Relaxed point defects in Sr2Pt7Ga12 (P-6)

Each is one defect in a periodic cell, named by the atoms that it adds and removes. Nearby atoms may have rearranged, and its site needn't be the most stable one. Unless it was free, the lattice is the bulk crystal's, which may come from another functional.

One interstitial Ni atom (Ga48NiPt28Sr8), relaxed in r2SCAN with the lattice free:
85
Lattice="-5.0299 -8.7716 0 -10.1117 0.0299 0 0 0 -16.7073" pbc="T T T"
Ga -7.899 -7.24 -16.665
Ga -4.488 -5.314 -16.685
Pt -7.042 -4.852 -16.584
Pt -7.308 -8.751 -14.609
Ga -9.699 -8.474 -14.609
Pt -13.855 -6.729 -14.609
Ni -11.128 -6.676 -14.609
Ga -6.222 -6.368 -14.609
Ga -9.102 -5.041 -14.609
Ga -12.4 -4.705 -14.609
Sr -5.118 -2.971 -14.609
Pt -8.848 -2.406 -14.609
Ga -1.35 -2.274 -14.609
Ga -7.446 -0.234 -14.609
Ga -7.899 -7.24 -12.554
Pt -7.042 -4.852 -12.634
Ga -12.299 -6.995 -12.485
Ga -4.488 -5.314 -12.534
Ga -7.391 -2.267 -12.468
Ga -3.246 -1.221 -12.506
Sr -10.049 -0.025 -12.478
Pt -2.414 -3.623 -12.385
Ga -9.982 -3.292 -12.449
Pt -5.743 -0.298 -12.43
Pt -10.03 -5.832 -12.222
Pt -13.832 -6.595 -10.465
Ga -6.237 -6.313 -10.477
Pt -7.503 -8.657 -10.423
Ga -9.858 -7.704 -10.387
Ga -11.775 -5.079 -10.369
Ga -8.523 -4.671 -10.436
Sr -5.044 -2.916 -10.407
Pt -8.927 -2.156 -10.384
Ga -1.48 -2.22 -10.367
Ga -7.412 -0.143 -10.393
Pt -7.027 -4.837 -8.377
Sr -5.029 -8.742 -8.337
Ga -7.94 -7.206 -8.334
Ga -12.374 -7.002 -8.349
Ga -4.468 -5.297 -8.345
Pt -2.388 -3.675 -8.327
Ga -9.981 -3.26 -8.32
Ga -7.376 -2.188 -8.319
Ga -3.271 -1.219 -8.327
Pt -5.708 -0.2 -8.319
Pt -10.099 -5.817 -8.229
Pt -7.496 -8.66 -6.256
Ga -9.852 -7.672 -6.256
Pt -13.834 -6.622 -6.256
Ga -6.227 -6.303 -6.256
Ga -11.824 -5.066 -6.256
Ga -8.538 -4.673 -6.256
Sr -5.036 -2.92 -6.256
Pt -8.932 -2.151 -6.256
Ga -1.497 -2.233 -6.256
Ga -7.407 -0.135 -6.256
Pt -10.099 -5.817 -4.282
Sr -5.029 -8.742 -4.175
Ga -7.94 -7.206 -4.177
Ga -12.374 -7.002 -4.162
Ga -4.468 -5.297 -4.166
Pt -2.388 -3.675 -4.185
Ga -9.981 -3.26 -4.192
Ga -7.376 -2.188 -4.193
Ga -3.271 -1.219 -4.185
Pt -5.708 -0.2 -4.192
Pt -7.027 -4.837 -4.134
Pt -7.503 -8.657 -2.089
Ga -9.858 -7.704 -2.124
Ga -11.775 -5.079 -2.142
Ga -8.523 -4.671 -2.076
Sr -5.044 -2.916 -2.105
Pt -8.927 -2.156 -2.128
Ga -1.48 -2.22 -2.145
Ga -7.412 -0.143 -2.118
Pt -13.832 -6.595 -2.047
Ga -6.237 -6.313 -2.034
Pt -10.03 -5.832 -0.289
Pt -2.414 -3.623 -0.126
Ga -9.982 -3.292 -0.063
Pt -5.743 -0.299 -0.081
Ga -12.299 -6.995 -0.026
Ga -7.391 -2.267 -0.044
Ga -3.246 -1.221 -0.005
Sr -10.049 -0.025 -0.033

One interstitial O atom (Ga48OPt28Sr8), relaxed in r2SCAN with the lattice free:
85
Lattice="5.0592 8.7364 0 5.1395 -8.7828 0 0 0 -16.5775" pbc="T T T"
Sr 5.106 -2.922 -14.568
Ga 5.329 1.02 -14.578
Ga 3.913 -6.359 -14.509
Ga 8.706 -2.354 -14.458
Pt 7.712 0.001 -14.496
Pt 1.285 2.13 -14.454
Ga 6.58 3.983 -14.504
Pt 6.203 6.521 -14.453
Ga 2.633 -0.159 -14.449
Ga 3.41 3.584 -14.41
Pt 4.457 -0.244 -12.485
Ga 5.655 -5.303 -12.405
Pt 3.098 -4.852 -12.446
Pt 7.756 -3.722 -12.397
Ga 2.749 -2.23 -12.436
Ga 6.887 -1.288 -12.433
Sr 10.183 -0.048 -12.402
Ga 7.27 1.496 -12.448
Ga 2.798 1.709 -12.416
Pt 5.091 2.873 -12.402
Ga 5.158 5.432 -12.384
Ga 3.915 -6.346 -10.365
Sr 5.087 -2.931 -10.361
Ga 2.746 -0.191 -10.371
Pt 7.679 0.036 -10.36
Ga 5.323 1.041 -10.376
Pt 1.303 2.101 -10.357
Ga 6.594 4.001 -10.36
Pt 6.258 6.54 -10.35
Ga 8.678 -2.293 -10.345
Ga 3.362 3.625 -10.349
Ga 5.686 -5.314 -8.294
Pt 3.117 -4.854 -8.294
Pt 7.781 -3.718 -8.294
Ga 2.753 -2.235 -8.294
Ga 6.877 -1.279 -8.294
Pt 4.43 -0.237 -8.294
Sr 10.186 -0.047 -8.294
Ga 7.264 1.513 -8.294
Ga 2.792 1.715 -8.294
Pt 5.084 2.894 -8.294
Ga 5.161 5.454 -8.294
Ga 3.915 -6.346 -6.222
Sr 5.087 -2.931 -6.227
Ga 8.678 -2.293 -6.243
Ga 2.746 -0.191 -6.217
Pt 7.679 0.036 -6.228
Ga 5.323 1.041 -6.211
Pt 1.303 2.101 -6.23
Ga 3.362 3.625 -6.239
Ga 6.594 4.001 -6.228
Pt 6.258 6.54 -6.238
Ga 5.655 -5.303 -4.183
Pt 7.756 -3.722 -4.191
Ga 2.749 -2.23 -4.152
Ga 6.887 -1.288 -4.155
Sr 10.183 -0.048 -4.186
Ga 2.798 1.709 -4.172
Pt 5.091 2.873 -4.186
Ga 5.158 5.432 -4.204
Pt 3.098 -4.852 -4.142
Pt 4.457 -0.244 -4.102
Ga 7.27 1.496 -4.139
Ga 3.41 3.584 -2.178
Ga 3.913 -6.359 -2.079
Ga 8.706 -2.354 -2.13
Ga 2.633 -0.159 -2.138
Pt 7.712 0.001 -2.092
Pt 1.285 2.13 -2.134
Ga 6.58 3.983 -2.084
Pt 6.203 6.521 -2.135
Sr 5.106 -2.922 -2.02
Ga 5.329 1.02 -2.01
Ga 5.658 -5.356 -0.005
Pt 3.118 -4.887 -0.005
Ga 2.603 -2.289 -0.005
O 5.48 -1.752 -0.005
Ga 7.294 -1.455 -0.005
Pt 4.03 -0.143 -0.005
Sr 0.056 0.008 -0.005
Ga 7.299 1.446 -0.005
Ga 2.736 1.909 -0.005
Pt 5.19 2.845 -0.005
Pt 2.822 4.802 -0.005
Ga 5.227 5.42 -0.005

One interstitial B atom (BGa48Pt28Sr8), relaxed in r2SCAN with the lattice free:
85
Lattice="-5.0365 -8.7512 -0.0003 -10.1118 0.0224 0.0002 0.0001 -0.0005 -16.7345" pbc="T T T"
Pt -2.467 -3.684 -16.556
Pt -7.422 -8.644 -14.666
Ga -9.839 -8.247 -14.668
Pt -13.673 -6.488 -14.666
Ga -6.147 -6.357 -14.666
Ga -11.031 -5.706 -14.665
Ga -8.361 -4.572 -14.667
B -2.83 -4.468 -14.666
Sr -5.219 -2.88 -14.666
Ga -1.408 -2.192 -14.666
Pt -8.911 -2.139 -14.666
Ga -7.446 -0.103 -14.665
Pt -2.467 -3.684 -12.775
Ga -7.931 -7.216 -12.577
Ga -10.037 -3.239 -12.564
Ga -3.263 -1.23 -12.586
Sr -15.122 -8.71 -12.527
Ga -12.34 -7.013 -12.467
Ga -4.508 -5.312 -12.538
Pt -7.019 -4.852 -12.546
Ga -7.435 -2.219 -12.515
Pt -5.736 -0.269 -12.466
Pt -10.068 -5.796 -12.304
Pt -7.54 -8.688 -10.482
Pt -13.863 -6.601 -10.454
Ga -11.899 -4.99 -10.525
Sr -5.05 -2.923 -10.458
Ga -1.524 -2.269 -10.488
Pt -8.976 -2.17 -10.458
Ga -9.869 -7.652 -10.42
Ga -6.264 -6.345 -10.442
Ga -8.575 -4.678 -10.442
Ga -7.436 -0.167 -10.42
Ga -7.941 -7.231 -8.376
Ga -12.38 -6.987 -8.384
Ga -4.512 -5.302 -8.366
Pt -7.059 -4.832 -8.381
Pt -2.402 -3.715 -8.396
Ga -10.004 -3.272 -8.373
Ga -7.407 -2.207 -8.379
Ga -3.281 -1.261 -8.38
Pt -5.722 -0.223 -8.383
Sr -0.02 -0.015 -8.372
Pt -10.094 -5.835 -8.295
Pt -7.525 -8.684 -6.299
Ga -9.877 -7.702 -6.299
Pt -13.854 -6.642 -6.299
Ga -6.252 -6.326 -6.299
Ga -11.847 -5.08 -6.299
Ga -8.601 -4.694 -6.299
Sr -5.069 -2.911 -6.299
Ga -1.524 -2.275 -6.299
Pt -8.952 -2.172 -6.299
Ga -7.419 -0.164 -6.298
Pt -10.093 -5.835 -4.303
Ga -7.941 -7.231 -4.222
Ga -12.38 -6.987 -4.213
Ga -4.512 -5.302 -4.231
Pt -7.059 -4.832 -4.216
Pt -2.402 -3.715 -4.201
Ga -10.004 -3.272 -4.224
Ga -7.407 -2.207 -4.218
Ga -3.28 -1.262 -4.218
Pt -5.722 -0.223 -4.214
Sr -0.02 -0.015 -4.226
Ga -9.869 -7.651 -2.178
Ga -6.263 -6.346 -2.156
Ga -8.577 -4.678 -2.156
Ga -7.436 -0.167 -2.178
Pt -7.54 -8.688 -2.116
Pt -13.863 -6.601 -2.143
Ga -11.9 -4.989 -2.071
Sr -5.05 -2.923 -2.139
Ga -1.523 -2.269 -2.11
Pt -8.976 -2.17 -2.139
Pt -10.067 -5.795 -0.292
Sr -15.122 -8.71 -0.071
Ga -12.34 -7.013 -0.13
Ga -4.508 -5.312 -0.06
Pt -7.018 -4.852 -0.053
Ga -7.436 -2.22 -0.083
Pt -5.737 -0.269 -0.134
Ga -7.93 -7.216 -0.021
Ga -10.038 -3.238 -0.033
Ga -3.263 -1.229 -0.012
